Relaxed surfaces of Y4PI5 (C2/m)

Miller indices refer to the conventional cell with roughly a = 19.1 Å, b = 4.1 Å, c = 8.7 Å, beta = 102.7°. A slab's termination, or an adsorbate's site, needn't be the most stable one. Unless it was free, the lattice is the bulk crystal's, which may come from another functional.

A (100) slab (10 I, 2 P and 8 Y atoms), relaxed in r2SCAN+rVV10:
20
Lattice="4.1131 0 0 0 8.5904 0 0 0 30.6625" pbc="T T F"
I 0 0.062 7.607
I 0 4.264 7.617
Y 2.057 6.458 8.215
I 2.057 2.169 10.751
Y 0 4.684 10.76
P 2.057 6.457 10.814
Y 0 8.232 10.762
Y 2.057 6.478 13.43
I 0 0.125 13.833
I 0 4.196 13.895
I 2.057 2.091 16.829
I 2.057 6.611 16.768
Y 0 4.329 17.232
P 0 4.35 19.848
I 0 0.047 19.912
Y 2.057 2.575 19.9
Y 2.057 6.123 19.903
Y 0 4.349 22.447
I 2.057 6.543 23.045
I 2.057 2.155 23.055

A (001) slab (20 I, 4 P and 16 Y atoms), relaxed in r2SCAN+rVV10:
40
Lattice="8.2263 0 0 2.0566 9.351 0 0 0 32.0314" pbc="T T F"
I 8.224 0.913 7.771
I 2.048 4.389 8.901
I 6.178 4.39 8.904
Y 1.923 1.542 10.119
Y 6.303 1.54 10.12
I 4.104 7.732 10.322
I 8.236 7.728 10.328
Y 4.111 4.485 11.173
Y 8.228 4.506 11.21
P 4.113 1.922 11.745
P 8.226 1.965 11.918
Y 6.167 8.733 12.417
Y 2.06 8.736 12.462
I 2.07 5.502 13.302
I 6.156 5.499 13.297
Y 2.106 2.348 13.556
Y 6.12 2.346 13.555
I 4.13 8.828 14.715
I 8.21 8.824 14.71
I 4.114 2.932 16.026
I 8.226 2.924 16.006
I 2.039 6.379 17.316
I 6.186 6.383 17.321
Y 2.007 3.508 18.476
Y 6.22 3.51 18.476
I 2.043 0.353 18.73
I 6.184 0.356 18.734
Y 4.11 6.47 19.57
Y 8.228 6.473 19.615
P 4.113 3.89 20.114
P 8.227 3.933 20.286
Y 4.111 1.35 20.822
Y 8.229 1.37 20.858
I 2.066 7.475 21.71
I 6.159 7.478 21.703
Y 2.19 4.314 21.913
Y 6.037 4.315 21.911
I 2.065 1.466 23.131
I 6.161 1.466 23.128
I 4.115 4.943 24.261

A (11-2) slab (20 I, 4 P and 16 Y atoms), relaxed in r2SCAN+rVV10:
40
Lattice="9.5745 0 0 3.6732 11.3125 0 0 0 24.7304" pbc="T T F"
I 5.501 7.738 7.301
I 9.402 9.579 7.41
P 9.595 0.127 7.717
I 3.922 1.997 7.696
I 7.646 3.901 7.76
I 11.43 5.718 7.885
Y 12.398 8.933 8.007
Y 6.167 10.585 8.014
Y 7.117 0.925 8.099
Y 10.427 2.645 8.262
Y 9.601 0.136 10.565
I 4.809 4.65 10.778
I 8.493 6.556 10.813
Y 3.379 1.883 10.862
P 0.881 2.699 10.944
Y 7.959 3.522 10.867
I 12.292 8.386 10.949
I 6.527 10.156 10.941
I 6.514 0.754 11.047
Y 1.715 5.265 11.092
Y 0.935 2.848 13.639
I 5.71 7.358 13.684
P 1.77 5.414 13.786
I 9.371 9.269 13.79
I 3.606 11.039 13.781
I 3.732 1.557 13.917
Y 4.266 4.59 13.864
Y 8.846 6.229 13.869
I 7.416 3.463 13.952
Y 2.624 7.977 14.165
Y 1.798 5.468 16.469
Y 5.108 7.187 16.632
Y 9.731 8.84 16.717
Y 3.5 10.492 16.723
I 0.795 2.395 16.845
I 4.579 4.212 16.971
I 8.303 6.116 17.035
P 2.629 7.986 17.013
I 6.497 9.846 17.32
I 6.723 0.374 17.43

A (51-2) slab (25 I, 5 P and 20 Y atoms), relaxed in r2SCAN+rVV10:
50
Lattice="11.3562 0 0 -3.4013 11.3972 0 0 0 28.7992" pbc="T T F"
I -1.575 6.091 7.238
I 0.642 0.384 7.58
Y -2.257 8.85 8.187
P 6.92 8.23 9.425
I 8.788 2.54 9.464
Y 7.907 5.753 9.615
Y 6.487 10.883 9.767
I 1.474 3.599 10.103
I -0.075 9.235 10.193
Y 1.921 0.578 10.456
I 5.38 4.609 10.863
I 3.751 10.39 11.032
Y 5.088 7.642 11.182
Y 8.536 8.756 11.726
I -1.692 5.734 12.026
P 7.868 11.385 11.987
Y -0.714 2.616 12.138
I 4.038 1.019 12.626
I 2.271 6.857 12.553
Y 2.818 3.812 12.895
Y 5.777 10.766 13.432
I 7.962 2.185 13.642
I 6.461 7.73 13.858
Y 1.36 0.554 14.153
P 0.745 3.191 14.4
I -0.956 8.89 14.4
Y 0.13 5.828 14.646
I 2.983 10.049 14.941
I 4.884 4.197 15.158
Y 3.668 7.013 15.367
Y 10.028 2.57 15.904
I 8.808 5.363 16.173
I 7.173 10.922 16.246
Y 2.204 3.767 16.662
I 3.181 0.648 16.773
P 1.577 6.395 16.813
Y 0.909 9.023 17.073
Y 4.357 10.137 17.617
I 5.693 7.389 17.767
I 7.466 1.773 17.936
Y -0.431 5.804 18.343
I -1.837 8.544 18.606
I 0.016 2.783 18.696
Y 2.957 6.897 19.032
Y 4.938 0.629 19.184
I 4.058 3.843 19.335
P 2.525 9.549 19.374
Y 0.345 8.93 20.612
I 0.848 5.998 21.219
I 3.065 0.291 21.561

A (31-2) slab (20 I, 4 P and 16 Y atoms), relaxed in r2SCAN+rVV10:
40
Lattice="11.203 0 0 -5.0435 10.1748 0 0 0 25.8659" pbc="T T F"
I 6.77 6.559 7.128
I 3.883 1.206 7.508
Y -3.072 9.08 8.017
P 11.034 0.235 8.592
I 3.032 5.202 8.718
Y 4.756 8.057 8.858
Y 1.423 2.374 9.06
I 1.996 9.301 9.314
I -0.975 4.217 9.558
Y 9.044 1.411 9.802
I 6.319 3.107 10.369
I -1.884 8.033 10.547
Y 4.336 0.7 10.613
Y -4.315 9.898 11.245
P 2.245 1.965 11.585
I 5.339 7.073 11.617
Y 3.688 4.248 11.747
Y 0.102 3.268 12.393
I 1.322 6.086 12.534
I 9.374 0.83 12.735
I 8.625 5.033 13.13
I 0.43 9.951 13.332
Y 6.694 2.595 13.473
Y 3.107 1.615 14.119
I -3.587 8.964 14.249
P 4.55 3.897 14.281
Y 6.067 6.14 14.62
Y 2.459 5.163 15.253
I 3.636 8.004 15.319
I 0.477 2.755 15.496
Y 8.955 4.451 16.063
I 7.77 1.646 16.308
I -0.244 6.737 16.552
Y 5.373 3.489 16.805
Y -3.004 7.98 17.008
I 3.763 0.661 17.148
P 6.964 5.628 17.273
Y 4.824 6.958 17.849
I 2.913 4.657 18.358
I 6.185 9.479 18.738

A (20-1) slab (10 I, 2 P and 8 Y atoms), relaxed in r2SCAN+rVV10 with the first 7 atoms held:
20
Lattice="4.1131 0 0 2.0566 11.1684 0 0 0 29.612" pbc="T T F"
Y 4.113 10.142 12.749
Y 4.113 2.152 12.813
I 4.113 4.953 14.654
I 2.057 8.682 14.806
I 2.057 1.242 14.958
Y 2.057 4.043 16.799
Y 4.113 7.222 16.863
I 4.113 10.042 7.618
Y 2.057 9.143 9.763
Y 2.057 0.97 9.953
I 2.057 3.795 11.12
I 4.113 7.38 11.199
P 4.113 0.008 11.353
P 2.057 6.179 18.328
I 4.113 10.022 18.281
I 4.113 2.412 18.367
Y 2.057 8.342 19.79
Y 4.113 5.151 19.877
I 2.057 3.856 21.756
I 4.113 7.616 21.924

A (312) slab (25 I, 5 P and 20 Y atoms), relaxed in r2SCAN+rVV10:
50
Lattice="11.203 0 0 -2.9013 11.5347 0 0 0 28.713" pbc="T T F"
I 3.235 3.977 7.11
I 1.347 9.458 7.535
Y 2.398 6.676 8.119
I 5.902 1.377 9.394
P 4.59 7.249 9.354
Y 5.015 4.615 9.503
Y 3.624 9.747 9.708
I 1.871 0.211 10.07
I 0.378 5.872 10.161
Y 0.185 8.938 10.394
I 7.763 4.947 10.628
I 6.289 10.732 10.981
Y 6.49 7.647 11.09
Y 2.97 6.887 11.681
I 3.559 3.699 11.949
P 2.192 9.479 11.937
Y 4.27 0.52 12.071
I -0.412 2.616 12.581
I -1.894 8.223 12.591
Y -2.233 11.299 12.89
Y 4.311 10.011 13.364
I 6.861 1.573 13.524
I 5.295 7.096 13.762
Y 0.704 9.241 14.137
P 2.778 0.284 14.357
I 1.328 6.051 14.357
Y 1.952 2.861 14.576
I 8.563 5.006 14.951
I 6.997 10.529 15.189
Y 9.547 2.091 15.349
Y 4.888 0.802 15.823
I 4.549 3.879 16.122
I 3.067 9.485 16.132
Y 1.286 0.047 16.642
P 0.463 2.623 16.776
I -0.903 8.403 16.764
Y -0.315 5.215 17.032
Y 7.368 4.455 17.623
I 7.569 1.37 17.732
I 6.096 7.155 18.085
Y 2.471 3.163 18.319
I 3.686 0.357 18.643
I 2.277 6.23 18.552
Y 10.235 2.355 19.005
Y 8.844 7.487 19.21
I 7.956 10.725 19.319
P 9.269 4.853 19.359
Y 0.258 5.425 20.594
I 1.308 2.643 21.178
I -0.58 8.125 21.603

A (40-1) slab (15 I, 3 P and 12 Y atoms), relaxed in r2SCAN+rVV10 with the first 19 atoms held:
30
Lattice="4.1131 0 0 2.0566 17.5959 0 0 0 31.8841" pbc="T T F"
I 2.057 0.315 12.096
Y 2.057 5.833 12.413
I 2.057 10.857 12.953
I 4.113 3.675 13.719
Y 4.113 8.724 13.738
Y 2.057 16.223 13.701
I 4.113 14.09 14.485
Y 2.057 1.517 15.025
I 2.057 7.035 15.343
P 0 0 15.942
I 4.113 10.56 16.542
Y 4.113 16.079 16.859
I 2.057 3.506 17.399
Y 2.057 8.872 18.147
Y 4.113 1.373 18.183
I 2.057 13.921 18.165
I 4.113 6.739 18.931
Y 4.113 11.763 19.471
I 4.113 17.281 19.788
I 2.057 7.483 7.613
Y 4.113 5.974 9.293
I 4.113 10.867 9.259
I 2.057 3.815 9.975
Y 2.057 8.932 10.482
P 4.113 7.375 11.489
P 2.057 10.256 20.339
Y 4.113 8.801 21.218
I 4.113 13.679 22.027
Y 2.057 11.475 22.609
I 4.113 9.781 24.2

A (310) slab (20 I, 4 P and 16 Y atoms), relaxed in r2SCAN+rVV10:
40
Lattice="8.5904 0 0 -2.1246 10.9997 0 0 0 32.3545" pbc="T T F"
I 5.015 5.628 7.449
Y 6.45 4.384 9.825
Y 4.627 7.41 9.855
I 4.61 10.248 10.883
I 4.229 2.733 10.974
I 0.172 2.812 10.95
I 2.135 6.477 11.109
P 6.672 6.564 11.194
Y 4.676 5.289 12.786
Y 6.354 8.56 12.834
Y 6.495 1.991 12.944
Y -0.328 5.269 12.873
I 4.283 0.396 14.35
I 0.187 0.409 14.35
I 2.185 4.083 14.497
P 6.452 4.1 14.509
I 0.131 7.795 14.561
I 4.089 7.772 14.638
Y 6.444 6.257 16.017
Y -0.356 2.943 16.202
Y 4.697 2.907 16.152
Y 4.363 10.592 16.338
I 6.718 9.077 17.717
P 6.479 1.75 17.846
I 2.086 9.054 17.794
I 2.156 1.766 17.858
I 4.154 5.441 18.004
I 0.058 5.454 18.005
Y 6.437 3.859 19.411
Y 4.669 0.581 19.482
Y 4.453 8.29 19.521
Y 8.255 0.561 19.569
P 4.135 10.286 21.161
I 0.082 10.373 21.246
I 4.169 3.038 21.404
I 0.112 3.117 21.38
I 6.197 6.601 21.472
Y 6.482 1.465 22.53
Y 6.18 9.44 22.499
I 7.917 0.222 24.905

A (110) slab (15 I, 3 P and 12 Y atoms), relaxed in r2SCAN+rVV10:
30
Lattice="8.5904 0 0 -2.1246 9.3358 0 0 0 28.6849" pbc="T T F"
I 4.911 6.398 7.281
I 6.897 2.705 8.717
Y 4.668 8.966 8.815
Y 6.444 5.939 9.883
I 2.152 8.505 10.305
P -1.905 8.514 10.36
Y -0.088 1.665 11.191
I 0.23 4.949 11.556
I 4.21 5.005 11.622
Y 4.678 8.034 12.322
Y -0.305 7.979 12.406
I 2.276 1.61 13.065
I 6.207 1.707 13.135
Y 6.501 4.947 13.72
I 2.171 7.524 14.342
P 6.466 7.524 14.342
Y -0.035 0.764 14.965
I 0.259 4.004 15.55
I 4.19 4.101 15.62
Y 4.646 7.068 16.279
Y -0.337 7.013 16.363
I 2.255 0.707 17.063
I 6.236 0.763 17.129
Y 6.553 4.047 17.494
P 6.246 6.534 18.325
I 2.19 6.542 18.38
Y 6.488 9.108 18.802
Y -0.326 6.081 19.87
I -0.431 3.006 19.968
I -0.57 8.649 21.404

A (401) slab (15 I, 3 P and 12 Y atoms), relaxed in r2SCAN+rVV10 with the first 17 atoms held:
30
Lattice="4.1131 0 0 2.0566 21.3453 0 0 0 30.083" pbc="T T F"
Y 4.113 3.566 12.133
Y 2.057 10.84 12.658
I 2.057 5.848 13.209
I 4.113 13.111 13.177
I 2.057 19.929 13.242
Y 2.057 0.855 13.76
Y 4.113 8.129 14.285
P 2.057 9.732 15.042
I 4.113 16.776 14.98
I 4.113 2.688 15.103
Y 4.113 11.335 15.798
Y 2.057 18.609 16.323
I 4.113 20.88 16.842
I 4.113 6.354 16.906
I 2.057 13.617 16.874
Y 2.057 8.624 17.425
Y 4.113 15.898 17.95
I 4.113 1.087 7.647
Y 2.057 2.95 9.036
I 4.113 5.205 9.373
Y 4.113 0.423 10.704
I 4.113 9.081 11.223
P 2.057 1.971 11.419
P 2.057 17.527 18.708
I 4.113 10.38 18.853
Y 4.113 19.168 19.552
I 2.057 21.246 20.511
I 4.113 14.137 20.599
Y 2.057 16.363 21.038
I 4.113 18.053 22.541
